Relaxed structures from a DFT study of atomic Cl adsorbed on Al-terminated Al3Ti(110)

They can include metastable forms and reference structures, such as a clean host or a free molecule. Learned potentials proposed many of the starting structures, and made any amorphous part.

A slab (Al66ClTi18), relaxed in rev-vdW-DF2 with the first 48 atoms held:
85
Lattice="10.842 0 0 -2.7105 12.9145 0 0 0 22.5" pbc="T T F"
Al 1.355 2.152 6
Al 4.066 2.152 6
Al 6.776 2.152 6
Al 9.487 2.152 6
Al -1.355 6.457 6
Al 1.355 6.457 6
Al 4.066 6.457 6
Al 6.776 6.457 6
Al -1.355 10.762 6
Al 1.355 10.762 6
Al 4.066 10.762 6
Al 6.776 10.762 6
Al 0 0 7.355
Ti 2.711 0 7.355
Al 5.421 0 7.355
Ti 8.132 0 7.355
Ti 0 4.305 7.355
Al 2.71 4.305 7.355
Ti 5.421 4.305 7.355
Al 8.132 4.305 7.355
Al 0 8.61 7.355
Ti 2.711 8.61 7.355
Al 5.421 8.61 7.355
Ti 8.131 8.61 7.355
Al 1.355 2.152 8.71
Al 4.066 2.152 8.71
Al 6.776 2.152 8.71
Al 9.487 2.152 8.71
Al -1.355 6.457 8.71
Al 1.355 6.457 8.71
Al 4.066 6.457 8.71
Al 6.776 6.457 8.71
Al -1.355 10.762 8.71
Al 1.355 10.762 8.71
Al 4.066 10.762 8.71
Al 6.776 10.762 8.71
Ti 0 0 10.066
Al 2.711 0 10.066
Ti 5.421 0 10.066
Al 8.132 0 10.066
Al 0 4.305 10.066
Ti 2.71 4.305 10.066
Al 5.421 4.305 10.066
Ti 8.132 4.305 10.066
Ti 0 8.61 10.066
Al 2.711 8.61 10.066
Ti 5.421 8.61 10.066
Al 8.131 8.61 10.066
Al 1.354 2.151 11.406
Al 4.066 2.151 11.407
Al 6.775 2.152 11.405
Al 9.488 2.152 11.406
Al 6.782 6.448 11.402
Al 9.48 6.448 11.401
Al 1.351 6.457 11.412
Al 4.069 6.457 11.412
Al -1.356 10.76 11.407
Al 1.358 10.764 11.411
Al 4.063 10.764 11.41
Al 6.776 10.761 11.406
Ti 8.131 8.624 12.746
Ti 2.711 0 12.783
Ti 8.131 0.012 12.788
Ti 0.007 4.299 12.767
Ti 5.414 4.298 12.767
Ti 2.71 8.612 12.779
Al 8.131 4.325 12.906
Al 0 0.004 12.967
Al 5.421 0.001 12.966
Al 2.71 4.296 12.959
Al -0.007 8.611 12.987
Al 5.427 8.61 12.989
Al 1.354 2.157 14.059
Al 4.067 2.156 14.06
Al 6.774 2.169 14.059
Al 9.488 2.17 14.06
Al -1.308 6.428 14.102
Al 1.369 6.446 14.062
Al 4.051 6.446 14.063
Al 6.727 6.428 14.104
Al -1.359 10.764 14.062
Al 1.358 10.763 14.065
Al 4.065 10.764 14.066
Al 6.778 10.765 14.062
Cl 8.132 6.44 16.04

A slab (Al66ClTi18), relaxed in rev-vdW-DF2 with the first 48 atoms held:
85
Lattice="10.842 0 0 -2.7105 12.9145 0 0 0 22.5" pbc="T T F"
Al 1.355 2.152 6
Al 4.066 2.152 6
Al 6.776 2.152 6
Al 9.487 2.152 6
Al -1.355 6.457 6
Al 1.355 6.457 6
Al 4.066 6.457 6
Al 6.776 6.457 6
Al -1.355 10.762 6
Al 1.355 10.762 6
Al 4.066 10.762 6
Al 6.776 10.762 6
Al 0 0 7.355
Ti 2.711 0 7.355
Al 5.421 0 7.355
Ti 8.132 0 7.355
Ti 0 4.305 7.355
Al 2.71 4.305 7.355
Ti 5.421 4.305 7.355
Al 8.132 4.305 7.355
Al 0 8.61 7.355
Ti 2.711 8.61 7.355
Al 5.421 8.61 7.355
Ti 8.131 8.61 7.355
Al 1.355 2.152 8.71
Al 4.066 2.152 8.71
Al 6.776 2.152 8.71
Al 9.487 2.152 8.71
Al -1.355 6.457 8.71
Al 1.355 6.457 8.71
Al 4.066 6.457 8.71
Al 6.776 6.457 8.71
Al -1.355 10.762 8.71
Al 1.355 10.762 8.71
Al 4.066 10.762 8.71
Al 6.776 10.762 8.71
Ti 0 0 10.066
Al 2.711 0 10.066
Ti 5.421 0 10.066
Al 8.132 0 10.066
Al 0 4.305 10.066
Ti 2.71 4.305 10.066
Al 5.421 4.305 10.066
Ti 8.132 4.305 10.066
Ti 0 8.61 10.066
Al 2.711 8.61 10.066
Ti 5.421 8.61 10.066
Al 8.131 8.61 10.066
Al 4.071 2.143 11.402
Al 6.771 2.143 11.401
Al 1.359 2.152 11.413
Al 9.482 2.152 11.413
Al -1.353 6.459 11.411
Al 1.353 6.459 11.41
Al 4.066 6.457 11.406
Al 6.776 6.456 11.407
Al -1.354 10.761 11.407
Al 1.355 10.762 11.406
Al 4.067 10.762 11.407
Al 6.774 10.761 11.406
Ti 5.42 4.32 12.746
Ti 0 4.307 12.779
Ti 2.71 8.622 12.789
Ti 8.131 8.61 12.784
Ti -0.007 12.907 12.767
Ti 5.428 12.908 12.767
Al 5.421 0.02 12.906
Al 2.717 4.305 12.988
Al 8.125 4.306 12.985
Al 0 8.611 12.967
Al 5.42 8.613 12.969
Al 8.132 12.905 12.958
Al 1.34 2.14 14.062
Al 4.016 2.12 14.104
Al 6.825 2.12 14.102
Al 9.502 2.14 14.061
Al -1.353 6.458 14.065
Al 1.354 6.459 14.067
Al 4.067 6.46 14.062
Al 6.772 6.459 14.062
Al -1.354 10.765 14.06
Al 1.352 10.778 14.06
Al 4.067 10.779 14.061
Al 6.775 10.766 14.059
Cl 5.422 2.136 16.041

A slab (Al66ClTi18), relaxed in rev-vdW-DF2 with the first 48 atoms held:
85
Lattice="10.842 0 0 -2.7105 12.9145 0 0 0 22.5" pbc="T T F"
Al 1.355 2.152 6
Al 4.066 2.152 6
Al 6.776 2.152 6
Al 9.487 2.152 6
Al -1.355 6.457 6
Al 1.355 6.457 6
Al 4.066 6.457 6
Al 6.776 6.457 6
Al -1.355 10.762 6
Al 1.355 10.762 6
Al 4.066 10.762 6
Al 6.776 10.762 6
Al 0 0 7.355
Ti 2.711 0 7.355
Al 5.421 0 7.355
Ti 8.132 0 7.355
Ti 0 4.305 7.355
Al 2.71 4.305 7.355
Ti 5.421 4.305 7.355
Al 8.132 4.305 7.355
Al 0 8.61 7.355
Ti 2.711 8.61 7.355
Al 5.421 8.61 7.355
Ti 8.131 8.61 7.355
Al 1.355 2.152 8.71
Al 4.066 2.152 8.71
Al 6.776 2.152 8.71
Al 9.487 2.152 8.71
Al -1.355 6.457 8.71
Al 1.355 6.457 8.71
Al 4.066 6.457 8.71
Al 6.776 6.457 8.71
Al -1.355 10.762 8.71
Al 1.355 10.762 8.71
Al 4.066 10.762 8.71
Al 6.776 10.762 8.71
Ti 0 0 10.066
Al 2.711 0 10.066
Ti 5.421 0 10.066
Al 8.132 0 10.066
Al 0 4.305 10.066
Ti 2.71 4.305 10.066
Al 5.421 4.305 10.066
Ti 8.132 4.305 10.066
Ti 0 8.61 10.066
Al 2.711 8.61 10.066
Ti 5.421 8.61 10.066
Al 8.131 8.61 10.066
Al 1.357 2.152 11.409
Al 4.071 2.15 11.409
Al 6.779 2.155 11.408
Al 9.49 2.154 11.41
Al -1.355 6.457 11.448
Al 1.359 6.458 11.377
Al 4.066 6.457 11.407
Al 6.773 6.457 11.377
Al -1.359 10.761 11.41
Al 1.352 10.759 11.408
Al 4.06 10.764 11.409
Al 6.774 10.763 11.409
Ti 8.131 0.007 12.786
Ti 0.016 4.31 12.764
Ti 5.424 4.305 12.771
Ti 2.707 8.609 12.771
Ti 8.115 8.605 12.764
Ti 0 12.907 12.786
Al 0 0 12.973
Al 5.421 0 12.967
Al 2.721 4.29 12.959
Al 8.147 4.341 12.978
Al -0.015 8.573 12.978
Al 5.41 8.624 12.959
Al 1.381 6.439 14.017
Al 6.75 6.475 14.017
Al 1.355 2.157 14.063
Al 4.069 2.152 14.067
Al 6.779 2.159 14.059
Al 9.496 2.174 14.066
Al 4.066 6.457 14.056
Al -1.365 10.741 14.066
Al 1.352 10.756 14.059
Al 4.063 10.762 14.067
Al 6.776 10.757 14.063
Al -1.356 6.457 14.284
Cl -1.343 6.457 16.471
